Relaxed structures: FeSi

In FeSi, one Fe atom in 16 was replaced by Mn, Co or Ni. All runs used one cell of 32 atoms, in which the atoms and the lattice relaxed.

Mn substituting for Fe in FeSi (Pm-3m), 1 in 16, relaxed in r2SCAN:
{"group": "Fm-3m", "cell": {"a": 10.907}, "sites": [["Fe", "4b", 0, 0, 0.5], ["Fe", "8c", 0.25, 0.25, 0.25], ["Fe", "24d", 0, 0.25, 0.25], ["Fe", "24e", 0, 0, 0.2517], ["Mn", "4a", 0, 0, 0], ["Si", "32f", 0.1244, 0.1244, 0.1244], ["Si", "32f", 0.1249, 0.1249, 0.3751]]}

Mn substituting for Fe in FeSi (Pm-3m), 1 in 16, relaxed in PBEsol:
{"group": "Fm-3m", "cell": {"a": 10.926}, "sites": [["Fe", "4b", 0, 0, 0.5], ["Fe", "8c", 0.25, 0.25, 0.25], ["Fe", "24d", 0, 0.25, 0.25], ["Fe", "24e", 0, 0, 0.2517], ["Mn", "4a", 0, 0, 0], ["Si", "32f", 0.1244, 0.1244, 0.1244], ["Si", "32f", 0.1249, 0.1249, 0.3751]]}

Mn substituting for Fe in FeSi (Pm-3m), 1 in 16, relaxed in r2SCAN+rVV10:
{"group": "Fm-3m", "cell": {"a": 10.888}, "sites": [["Fe", "4b", 0, 0, 0.5], ["Fe", "8c", 0.25, 0.25, 0.25], ["Fe", "24d", 0, 0.25, 0.25], ["Fe", "24e", 0, 0, 0.2518], ["Mn", "4a", 0, 0, 0], ["Si", "32f", 0.1244, 0.1244, 0.1244], ["Si", "32f", 0.1249, 0.1249, 0.3751]]}

Co substituting for Fe in FeSi (Pm-3m), 1 in 16, spin-polarized, relaxed in r2SCAN:
{"group": "Fm-3m", "cell": {"a": 10.917}, "sites": [["Co", "4a", 0, 0, 0], ["Fe", "4b", 0, 0, 0.5], ["Fe", "8c", 0.25, 0.25, 0.25], ["Fe", "24d", 0, 0.25, 0.25], ["Fe", "24e", 0, 0, 0.2508], ["Si", "32f", 0.1246, 0.1246, 0.3754], ["Si", "32f", 0.1249, 0.1249, 0.1249]]}

Co substituting for Fe in FeSi (Pm-3m), 1 in 16, spin-polarized, relaxed in PBEsol:
{"group": "Fm-3m", "cell": {"a": 10.934}, "sites": [["Co", "4a", 0, 0, 0], ["Fe", "4b", 0, 0, 0.5], ["Fe", "8c", 0.25, 0.25, 0.25], ["Fe", "24d", 0, 0.25, 0.25], ["Fe", "24e", 0, 0, 0.2498], ["Si", "32f", 0.1248, 0.1248, 0.3752], ["Si", "32f", 0.1254, 0.1254, 0.1254]]}

Co substituting for Fe in FeSi (Pm-3m), 1 in 16, spin-polarized, relaxed in r2SCAN+rVV10:
{"group": "Fm-3m", "cell": {"a": 10.898}, "sites": [["Co", "4a", 0, 0, 0], ["Fe", "4b", 0, 0, 0.5], ["Fe", "8c", 0.25, 0.25, 0.25], ["Fe", "24d", 0, 0.25, 0.25], ["Fe", "24e", 0, 0, 0.2508], ["Si", "32f", 0.1247, 0.1247, 0.3753], ["Si", "32f", 0.1249, 0.1249, 0.1249]]}

Ni substituting for Fe in FeSi (Pm-3m), 1 in 16, spin-polarized, relaxed in r2SCAN:
{"group": "Fm-3m", "cell": {"a": 10.935}, "sites": [["Fe", "4b", 0, 0, 0.5], ["Fe", "8c", 0.25, 0.25, 0.25], ["Fe", "24d", 0, 0.25, 0.25], ["Fe", "24e", 0, 0, 0.2499], ["Ni", "4a", 0, 0, 0], ["Si", "32f", 0.1246, 0.1246, 0.3754], ["Si", "32f", 0.1262, 0.1262, 0.1262]]}

Ni substituting for Fe in FeSi (Pm-3m), 1 in 16, spin-polarized, relaxed in PBEsol:
{"group": "Fm-3m", "cell": {"a": 10.947}, "sites": [["Fe", "4b", 0, 0, 0.5], ["Fe", "8c", 0.25, 0.25, 0.25], ["Fe", "24d", 0, 0.25, 0.25], ["Fe", "24e", 0, 0, 0.2504], ["Ni", "4a", 0, 0, 0], ["Si", "32f", 0.1246, 0.1246, 0.3754], ["Si", "32f", 0.1257, 0.1257, 0.1257]]}

Ni substituting for Fe in FeSi (Pm-3m), 1 in 16, spin-polarized, relaxed in r2SCAN+rVV10:
{"group": "Fm-3m", "cell": {"a": 10.915}, "sites": [["Fe", "4b", 0, 0, 0.5], ["Fe", "8c", 0.25, 0.25, 0.25], ["Fe", "24d", 0, 0.25, 0.25], ["Fe", "24e", 0, 0, 0.2499], ["Ni", "4a", 0, 0, 0], ["Si", "32f", 0.1246, 0.1246, 0.3754], ["Si", "32f", 0.1261, 0.1261, 0.1261]]}
